Relaxed surfaces of VAlGe14O32 (Cmmm)

Miller indices refer to the conventional cell with roughly a = 12.5 Å, b = 12.5 Å, c = 5.7 Å. A slab's termination, or an adsorbate's site, needn't be the most stable one. Unless it was free, the lattice is the bulk crystal's, which may come from another functional.

A (110) slab (2 Al, 28 Ge, 64 O and 2 V atoms), relaxed in r2SCAN+rVV10 with the first 48 atoms held:
96
Lattice="5.7172 0 0 0 8.813 0 0 0 31.7053" pbc="T T F"
O 1.432 3.555 11.69
O 4.285 3.555 11.69
O 1.429 7.966 11.685
O 4.288 7.966 11.685
Ge 0 0.004 12.545
Ge 2.859 0.004 12.545
Ge 0 4.411 12.545
Ge 2.859 4.411 12.545
O 1.429 0.856 13.406
O 4.288 0.856 13.406
O 1.432 5.267 13.4
O 4.285 5.267 13.4
O 0 3.065 13.893
O 2.859 3.07 13.887
O 0 7.457 13.874
O 2.859 7.475 13.898
Ge 1.442 2.208 14.75
Ge 4.275 2.208 14.75
Ge 1.426 6.61 14.743
Ge 4.291 6.61 14.743
O 2.859 1.347 15.612
O 0 1.363 15.597
O 0 5.742 15.591
O 2.859 5.767 15.608
O 1.429 3.554 16.101
O 4.288 3.554 16.101
O 1.385 7.962 16.093
O 4.333 7.962 16.093
V 0 0.009 16.952
Al 2.859 0.009 16.952
Ge 0 4.415 16.952
Ge 2.859 4.415 16.952
O 1.385 0.868 17.811
O 4.333 0.868 17.811
O 1.429 5.276 17.803
O 4.288 5.276 17.803
O 0 3.088 18.313
O 2.859 3.064 18.296
O 0 7.468 18.307
O 2.859 7.484 18.291
Ge 1.426 2.22 19.161
Ge 4.291 2.22 19.161
Ge 1.442 6.622 19.154
Ge 4.275 6.622 19.154
O 0 1.373 20.03
O 2.859 1.356 20.005
O 0 5.766 20.011
O 2.859 5.76 20.016
O 1.429 3.807 7.172
O 4.288 3.807 7.172
O 1.389 8.246 7.249
O 4.328 8.246 7.249
Ge 2.859 4.331 8.149
V 0 8.675 8.108
Ge 0 4.326 8.151
Al 2.859 0.041 8.304
O 1.428 1.038 8.923
O 4.29 1.038 8.923
O 1.426 5.425 8.905
O 4.291 5.425 8.905
O 0 3.16 9.546
O 2.859 3.156 9.54
O 0 7.531 9.49
O 2.859 7.528 9.527
Ge 1.425 2.206 10.333
Ge 4.293 2.206 10.333
Ge 1.452 6.609 10.343
Ge 4.266 6.609 10.343
O 0 1.359 11.204
O 2.859 1.355 11.194
O 2.859 5.746 11.199
O 0 5.773 11.18
O 1.433 3.563 20.516
O 4.285 3.563 20.516
O 1.427 7.973 20.509
O 4.29 7.973 20.509
Ge 0 0.012 21.367
Ge 2.859 0.01 21.362
Ge 0 4.421 21.362
Ge 2.859 4.419 21.37
O 1.432 0.931 22.18
O 4.285 0.931 22.18
O 1.429 5.338 22.182
O 4.289 5.338 22.182
O 0 3.212 22.784
O 2.859 3.213 22.79
O 0 7.62 22.787
O 2.859 7.616 22.782
Ge 1.429 2.135 23.562
Ge 4.288 2.135 23.562
Ge 1.429 6.542 23.563
Ge 4.288 6.542 23.563
O 0 1.606 24.532
O 2.859 1.606 24.532
O 0 6.015 24.534
O 2.859 6.017 24.534

A (110) slab (2 Al, 28 Ge, 64 O and 2 V atoms), relaxed in r2SCAN+rVV10 with the first 48 atoms held:
96
Lattice="5.7172 0 0 0 8.813 0 0 0 31.718" pbc="T T F"
O 0 3.08 11.719
O 2.859 3.055 11.702
O 0 7.459 11.713
O 2.859 7.475 11.698
Ge 1.426 2.211 12.567
Ge 4.291 2.211 12.567
Ge 1.442 6.613 12.56
Ge 4.275 6.613 12.56
O 2.859 1.347 13.412
O 0 1.364 13.436
O 0 5.757 13.417
O 2.859 5.751 13.423
O 1.432 3.555 13.909
O 4.285 3.555 13.909
O 1.429 7.966 13.904
O 4.288 7.966 13.904
Ge 0 0.004 14.765
Ge 2.859 0.004 14.765
Ge 0 4.411 14.765
Ge 2.859 4.411 14.765
O 1.429 0.856 15.625
O 4.288 0.856 15.625
O 1.432 5.267 15.62
O 4.285 5.267 15.62
O 0 3.065 16.112
O 2.859 3.07 16.107
O 0 7.457 16.093
O 2.859 7.475 16.118
Ge 1.442 2.208 16.969
Ge 4.275 2.208 16.969
Ge 1.426 6.61 16.962
Ge 4.291 6.61 16.962
O 2.859 1.347 17.832
O 0 1.363 17.816
O 0 5.742 17.81
O 2.859 5.767 17.827
O 1.429 3.554 18.32
O 4.288 3.554 18.32
O 1.385 7.962 18.312
O 4.333 7.962 18.312
V 0 0.009 19.171
Al 2.859 0.009 19.171
Ge 0 4.415 19.171
Ge 2.859 4.415 19.171
O 1.385 0.868 20.03
O 4.333 0.868 20.03
O 1.429 5.276 20.022
O 4.288 5.276 20.022
O 0 2.772 7.179
O 2.859 2.877 7.163
O 0 7.198 7.16
O 2.859 7.218 7.182
Ge 1.459 2.297 8.14
Ge 4.258 2.297 8.14
Ge 1.425 6.692 8.15
Ge 4.292 6.692 8.15
O 0 1.215 8.948
O 2.859 1.213 8.905
O 0 5.594 8.912
O 2.859 5.609 8.925
O 1.426 3.476 9.54
O 4.291 3.476 9.54
O 1.397 7.9 9.516
O 4.32 7.9 9.516
V 0 0.047 10.349
Ge 0 4.414 10.35
Ge 2.859 4.41 10.348
Al 2.859 8.774 10.325
O 1.391 0.861 11.19
O 4.326 0.861 11.19
O 1.431 5.263 11.197
O 4.286 5.263 11.197
O 0 3.091 20.548
O 2.859 3.065 20.529
O 0 7.467 20.537
O 2.859 7.485 20.522
Ge 1.426 2.221 21.39
Ge 4.291 2.221 21.39
Ge 1.443 6.623 21.378
Ge 4.274 6.623 21.378
O 0 1.309 22.218
O 2.859 1.289 22.187
O 0 5.702 22.194
O 2.859 5.695 22.201
O 1.433 3.421 22.813
O 4.284 3.421 22.813
O 1.428 7.831 22.801
O 4.29 7.831 22.801
Ge 0 0.09 23.585
Ge 2.859 0.089 23.578
Ge 0 4.507 23.58
Ge 2.859 4.5 23.588
O 1.432 0.616 24.553
O 4.285 0.616 24.553
O 1.428 5.033 24.554
O 4.289 5.033 24.554

A (010) slab (2 Al, 28 Ge, 64 O and 2 V atoms), relaxed in r2SCAN+rVV10 with the first 40 atoms held:
96
Lattice="5.7172 0 0 0 12.4574 0 0 0 26.3379" pbc="T T F"
Ge 0 0 11.608
Ge 2.859 0 11.608
O 0 1.905 11.608
O 2.859 1.897 11.608
Ge 1.442 3.116 11.608
Ge 4.275 3.116 11.608
O 0 4.313 11.608
O 2.859 4.335 11.608
V 0 6.229 11.608
Al 2.859 6.229 11.608
O 0 8.144 11.608
O 2.859 8.122 11.608
Ge 1.442 9.341 11.608
Ge 4.275 9.341 11.608
O 0 10.553 11.608
O 2.859 10.561 11.608
O 1.432 0 12.818
O 4.285 0 12.818
O 1.385 6.229 12.823
O 4.333 6.229 12.823
O 1.429 3.121 13.515
O 4.288 3.121 13.515
O 1.429 9.336 13.515
O 4.288 9.336 13.515
Ge 1.426 0 14.717
Ge 4.291 0 14.717
O 0 1.213 14.702
O 2.859 1.208 14.732
Ge 0 3.114 14.725
Ge 2.859 3.114 14.725
O 0 5.015 14.749
O 2.859 5.021 14.719
Ge 1.426 6.229 14.734
Ge 4.291 6.229 14.734
O 0 7.442 14.749
O 2.859 7.437 14.719
Ge 0 9.343 14.725
Ge 2.859 9.343 14.725
O 0 11.244 14.702
O 2.859 11.249 14.732
O 1.431 3.108 7.257
O 4.286 3.108 7.257
O 1.431 9.349 7.257
O 4.286 9.349 7.257
O 0 1.155 8.34
O 2.859 1.156 8.344
Ge 0 3.117 8.333
Ge 2.859 3.12 8.336
O 0 5.073 8.312
O 2.859 5.075 8.331
O 0 7.384 8.312
O 2.859 7.383 8.331
Ge 0 9.34 8.333
Ge 2.859 9.337 8.336
O 0 11.302 8.34
O 2.859 11.301 8.344
Ge 1.429 0 8.593
Ge 4.288 0 8.593
Ge 1.427 6.229 8.592
Ge 4.29 6.229 8.592
O 1.426 3.125 9.704
O 4.292 3.125 9.704
O 1.426 9.333 9.704
O 4.292 9.333 9.704
O 1.429 0 10.398
O 4.288 0 10.398
O 1.409 6.229 10.393
O 4.308 6.229 10.393
O 1.431 3.111 15.941
O 4.287 3.111 15.941
O 1.431 9.346 15.941
O 4.287 9.346 15.941
O 1.417 0 16.597
O 4.3 0 16.597
O 1.436 6.229 16.636
O 4.281 6.229 16.636
Ge 1.437 3.105 17.744
Ge 4.28 3.105 17.744
Ge 1.437 9.352 17.744
Ge 4.28 9.352 17.744
Al 2.859 0 17.78
O 2.859 1.924 18.005
O 0 1.969 18.034
O 0 4.268 17.985
O 2.859 4.259 18.014
Ge 0 6.229 17.998
Ge 2.859 6.229 18.003
O 0 8.19 17.985
O 2.859 8.198 18.014
O 0 10.488 18.034
O 2.859 10.533 18.005
V 0 0 18.079
O 1.388 0 19.015
O 4.33 0 19.015
O 1.429 6.229 19.081
O 4.289 6.229 19.081

A (100) slab (2 Al, 28 Ge, 64 O and 2 V atoms), relaxed in r2SCAN+rVV10 with the first 40 atoms held:
96
Lattice="5.7172 0 0 0 12.4697 0 0 0 26.3374" pbc="T T F"
Ge 0 0 11.615
Ge 2.859 0 11.615
O 1.432 1.21 11.615
O 4.285 1.21 11.615
Ge 1.426 3.109 11.615
Ge 4.291 3.109 11.615
O 1.385 5.02 11.615
O 4.333 5.02 11.615
V 0 6.235 11.615
Al 2.859 6.235 11.615
O 1.385 7.45 11.615
O 4.333 7.45 11.615
Ge 1.426 9.361 11.615
Ge 4.291 9.361 11.615
O 1.432 11.26 11.615
O 4.285 11.26 11.615
O 0 3.094 12.829
O 2.859 3.124 12.823
O 2.859 9.346 12.823
O 0 9.375 12.829
O 0 0 13.52
O 2.859 0 13.512
O 0 6.235 13.531
O 2.859 6.235 13.509
Ge 1.442 0 14.732
Ge 4.275 0 14.732
O 1.429 1.907 14.736
O 4.288 1.907 14.736
Ge 0 3.117 14.73
Ge 2.859 3.117 14.73
O 1.429 4.328 14.723
O 4.288 4.328 14.723
Ge 1.442 6.235 14.728
Ge 4.275 6.235 14.728
O 1.429 8.142 14.723
O 4.288 8.142 14.723
Ge 0 9.352 14.73
Ge 2.859 9.352 14.73
O 1.429 10.563 14.736
O 4.288 10.563 14.736
O 2.859 6.235 7.227
O 0 0 7.264
O 2.859 0 7.262
O 0 6.235 7.293
Ge 1.43 0 8.341
Ge 4.287 0 8.341
O 1.431 1.965 8.334
O 4.286 1.965 8.334
Ge 1.456 6.235 8.338
Ge 4.262 6.235 8.338
O 1.431 10.505 8.334
O 4.286 10.505 8.334
O 1.428 4.276 8.354
O 4.289 4.276 8.354
O 1.428 8.193 8.354
O 4.289 8.193 8.354
Ge 0 3.114 8.596
Ge 2.859 3.118 8.601
Ge 0 9.355 8.596
Ge 2.859 9.351 8.601
O 0 0 9.709
O 2.859 0 9.708
O 0 6.235 9.738
O 2.859 6.235 9.698
O 0 3.09 10.398
O 2.859 3.12 10.405
O 0 9.38 10.398
O 2.859 9.35 10.405
O 0 0 15.94
O 2.859 0 15.94
O 0 6.235 15.942
O 2.859 6.235 15.949
O 0 3.135 16.63
O 2.859 3.114 16.633
O 0 9.334 16.63
O 2.859 9.356 16.633
V 0 0 17.718
Al 2.859 0 17.739
Ge 0 6.235 17.746
Ge 2.859 6.235 17.756
O 1.392 1.152 17.977
O 4.325 1.152 17.977
Ge 1.425 3.11 18
Ge 4.292 3.11 18
O 1.432 5.078 18.006
O 4.285 5.078 18.006
O 1.432 7.392 18.006
O 4.285 7.392 18.006
Ge 1.425 9.36 18
Ge 4.292 9.36 18
O 1.392 11.318 17.977
O 4.325 11.318 17.977
O 0 3.137 19.086
O 2.859 3.096 19.077
O 0 9.332 19.086
O 2.859 9.374 19.077

A (130) slab (3 Al, 42 Ge, 96 O and 3 V atoms), relaxed in r2SCAN+rVV10 with the first 72 atoms held:
144
Lattice="5.7172 0 0 0 19.6988 0 0 0 28.9101" pbc="T T F"
Ge 1.426 0.989 11.616
Ge 4.291 0.989 11.616
Ge 1.442 10.834 11.609
Ge 4.275 10.834 11.609
O 1.429 4.33 11.769
O 4.288 4.33 11.769
O 1.432 14.173 11.77
O 4.285 14.173 11.77
O 0 9.699 11.988
O 2.859 9.678 11.995
O 0 19.542 12.014
O 2.859 19.538 11.985
V 0 7.882 12.594
Al 2.859 7.882 12.594
Ge 0 17.731 12.594
Ge 2.859 17.731 12.594
O 0 6.065 13.2
O 2.859 6.086 13.193
O 0 15.921 13.174
O 2.859 15.925 13.203
O 1.432 1.59 13.418
O 4.285 1.59 13.418
O 1.429 11.433 13.419
O 4.288 11.433 13.419
Ge 1.442 4.93 13.579
Ge 4.275 4.93 13.579
Ge 1.426 14.774 13.572
Ge 4.291 14.774 13.572
O 1.385 8.266 13.747
O 4.333 8.266 13.747
O 1.429 18.108 13.744
O 4.288 18.108 13.744
O 0 13.619 13.942
O 0 3.78 13.963
O 2.859 3.773 13.965
O 2.859 13.633 13.968
Ge 0 1.973 14.565
Ge 2.859 1.973 14.565
Ge 0 11.823 14.565
Ge 2.859 11.823 14.565
O 0 0.167 15.168
O 2.859 0.174 15.166
O 0 10.027 15.189
O 2.859 10.013 15.163
O 1.429 5.537 15.386
O 4.288 5.537 15.386
O 1.385 15.379 15.384
O 4.333 15.379 15.384
Ge 1.426 8.871 15.559
Ge 4.291 8.871 15.559
Ge 1.442 18.716 15.552
Ge 4.275 18.716 15.552
O 1.432 2.356 15.713
O 4.285 2.356 15.713
O 1.429 12.212 15.712
O 4.288 12.212 15.712
O 2.859 7.721 15.928
O 0 17.581 15.931
O 2.859 17.56 15.938
O 0 7.725 15.957
Ge 0 5.914 16.537
Ge 2.859 5.914 16.537
V 0 15.764 16.537
Al 2.859 15.764 16.537
O 0 4.104 17.116
O 2.859 4.108 17.146
O 0 13.947 17.143
O 2.859 13.968 17.136
O 1.432 9.472 17.36
O 4.285 9.472 17.36
O 1.429 19.315 17.362
O 4.288 19.315 17.362
O 0 4.128 7.125
O 2.859 4.172 7.134
O 1.388 19.396 7.54
O 4.329 19.396 7.54
Ge 1.449 3.168 7.689
Ge 4.269 3.168 7.689
O 2.859 1.878 7.846
O 0 1.894 7.853
V 0 0.107 8.381
Al 2.859 0.169 8.666
O 0 7.883 9.025
O 2.859 7.898 9.06
O 0 17.844 9.101
O 2.859 17.889 9.108
O 1.43 13.429 9.444
O 4.288 13.429 9.444
O 1.43 3.521 9.5
O 4.287 3.521 9.5
Ge 1.426 6.955 9.662
Ge 4.291 6.955 9.662
Ge 1.433 16.876 9.701
Ge 4.284 16.876 9.701
O 1.429 0.451 9.846
O 4.288 0.451 9.846
O 2.859 15.659 9.829
O 0 5.681 9.927
O 2.859 5.692 9.943
O 0 15.654 9.856
Ge 0 13.828 10.441
Ge 2.859 13.828 10.441
Ge 0 3.913 10.639
Ge 2.859 3.916 10.642
O 0 11.788 10.967
O 2.859 11.796 10.961
O 0 2.177 11.328
O 2.859 2.175 11.323
O 1.396 7.537 11.428
O 4.321 7.537 11.428
O 1.431 17.342 11.451
O 4.286 17.342 11.451
Ge 1.429 2.962 17.391
Ge 4.288 2.962 17.391
Ge 1.445 12.82 17.532
Ge 4.272 12.82 17.532
O 1.43 6.235 17.642
O 4.287 6.235 17.642
O 1.431 16.121 17.74
O 4.287 16.121 17.74
O 0 11.691 17.932
O 2.859 11.679 17.939
O 0 1.973 18.069
O 2.859 1.964 18.062
Ge 0 0.082 18.644
Ge 2.859 0.08 18.643
Ge 0 9.943 18.556
Ge 2.859 9.931 18.562
O 1.428 13.421 19.335
O 4.29 13.421 19.335
O 2.859 17.861 19.348
Ge 1.429 16.708 19.415
Ge 4.288 16.708 19.415
O 0 17.862 19.351
O 1.43 0.381 19.678
O 4.288 0.381 19.678
O 1.428 9.978 19.676
O 4.289 9.978 19.676
O 0 15.667 20.148
O 2.859 15.669 20.149
Ge 0 13.832 20.587
Ge 2.859 13.835 20.585
O 1.43 13.771 21.685
O 4.287 13.771 21.685

A (110) slab (3 Al, 42 Ge, 96 O and 3 V atoms), relaxed in r2SCAN+rVV10 with the first 56 atoms held:
144
Lattice="5.7172 0 0 0 8.813 0 0 0 40.5184" pbc="T T F"
O 2.859 1.347 15.612
O 0 1.363 15.597
O 0 5.742 15.591
O 2.859 5.767 15.608
O 1.429 3.554 16.101
O 4.288 3.554 16.101
O 1.385 7.962 16.093
O 4.333 7.962 16.093
V 0 0.009 16.952
Al 2.859 0.009 16.952
Ge 0 4.415 16.952
Ge 2.859 4.415 16.952
O 1.385 0.868 17.811
O 4.333 0.868 17.811
O 1.429 5.276 17.803
O 4.288 5.276 17.803
O 0 3.088 18.313
O 2.859 3.064 18.296
O 0 7.468 18.307
O 2.859 7.484 18.291
Ge 1.426 2.22 19.161
Ge 4.291 2.22 19.161
Ge 1.442 6.622 19.154
Ge 4.275 6.622 19.154
O 0 1.373 20.03
O 2.859 1.356 20.005
O 0 5.766 20.011
O 2.859 5.76 20.016
O 1.432 3.564 20.503
O 4.285 3.564 20.503
O 1.429 7.974 20.498
O 4.288 7.974 20.498
Ge 0 0.013 21.358
Ge 2.859 0.013 21.358
Ge 0 4.42 21.358
Ge 2.859 4.42 21.358
O 1.429 0.865 22.219
O 4.288 0.865 22.219
O 1.432 5.276 22.214
O 4.285 5.276 22.214
O 0 3.073 22.706
O 2.859 3.079 22.7
O 0 7.466 22.687
O 2.859 7.483 22.711
Ge 1.442 2.217 23.563
Ge 4.275 2.217 23.563
Ge 1.426 6.619 23.556
Ge 4.291 6.619 23.556
O 0 1.371 24.41
O 2.859 1.356 24.425
O 0 5.751 24.404
O 2.859 5.776 24.421
O 1.429 3.563 24.914
O 4.288 3.563 24.914
O 1.385 7.971 24.906
O 4.333 7.971 24.906
O 1.43 3.802 7.172
O 4.288 3.802 7.172
O 1.389 8.246 7.251
O 4.328 8.246 7.251
Ge 0 4.326 8.149
Ge 2.859 4.331 8.148
V 0 8.674 8.11
Al 2.859 0.04 8.305
O 1.429 1.041 8.923
O 4.288 1.041 8.923
O 1.426 5.426 8.899
O 4.291 5.426 8.899
O 0 3.165 9.549
O 2.859 3.162 9.547
O 0 7.53 9.489
O 2.859 7.527 9.528
Ge 1.424 2.208 10.33
Ge 4.293 2.208 10.33
Ge 1.452 6.605 10.343
Ge 4.266 6.605 10.343
O 0 1.358 11.199
O 2.859 1.357 11.192
O 2.859 5.735 11.193
O 0 5.764 11.173
O 1.427 3.548 11.703
O 4.29 3.548 11.703
O 1.426 7.96 11.685
O 4.291 7.96 11.685
Ge 0 0.011 12.541
Ge 2.859 0.011 12.538
Ge 0 4.404 12.548
Ge 2.859 4.399 12.547
O 1.429 0.859 13.402
O 4.288 0.859 13.402
O 1.431 5.273 13.393
O 4.286 5.273 13.393
O 0 3.067 13.901
O 2.859 3.072 13.894
O 0 7.462 13.874
O 2.859 7.478 13.896
Ge 1.426 6.612 14.74
Ge 4.292 6.612 14.74
Ge 1.442 2.208 14.752
Ge 4.275 2.208 14.752
V 0 0.02 25.766
Al 2.859 0.018 25.764
Ge 0 4.425 25.765
Ge 2.859 4.425 25.765
O 1.385 0.881 26.619
O 4.333 0.881 26.619
O 1.429 5.289 26.612
O 4.288 5.289 26.612
O 0 3.103 27.134
O 2.859 3.079 27.116
O 0 7.481 27.127
O 2.859 7.498 27.112
Ge 1.426 2.228 27.976
Ge 4.291 2.228 27.976
Ge 1.443 6.629 27.969
Ge 4.275 6.629 27.969
O 0 1.373 28.834
O 2.859 1.354 28.806
O 0 5.765 28.815
O 2.859 5.759 28.823
O 1.433 3.564 29.336
O 4.284 3.564 29.336
O 1.427 7.975 29.328
O 4.29 7.975 29.328
Ge 0 0.02 30.18
Ge 2.859 0.017 30.175
Ge 0 4.429 30.176
Ge 2.859 4.426 30.185
O 1.432 0.943 30.988
O 4.285 0.943 30.988
O 1.428 5.349 30.992
O 4.289 5.349 30.992
O 0 3.222 31.602
O 2.859 3.225 31.608
O 0 7.631 31.604
O 2.859 7.627 31.599
Ge 1.429 2.143 32.375
Ge 4.288 2.143 32.375
Ge 1.429 6.551 32.377
Ge 4.288 6.551 32.377
O 0 1.61 33.343
O 2.859 1.609 33.344
O 0 6.021 33.346
O 2.859 6.023 33.346
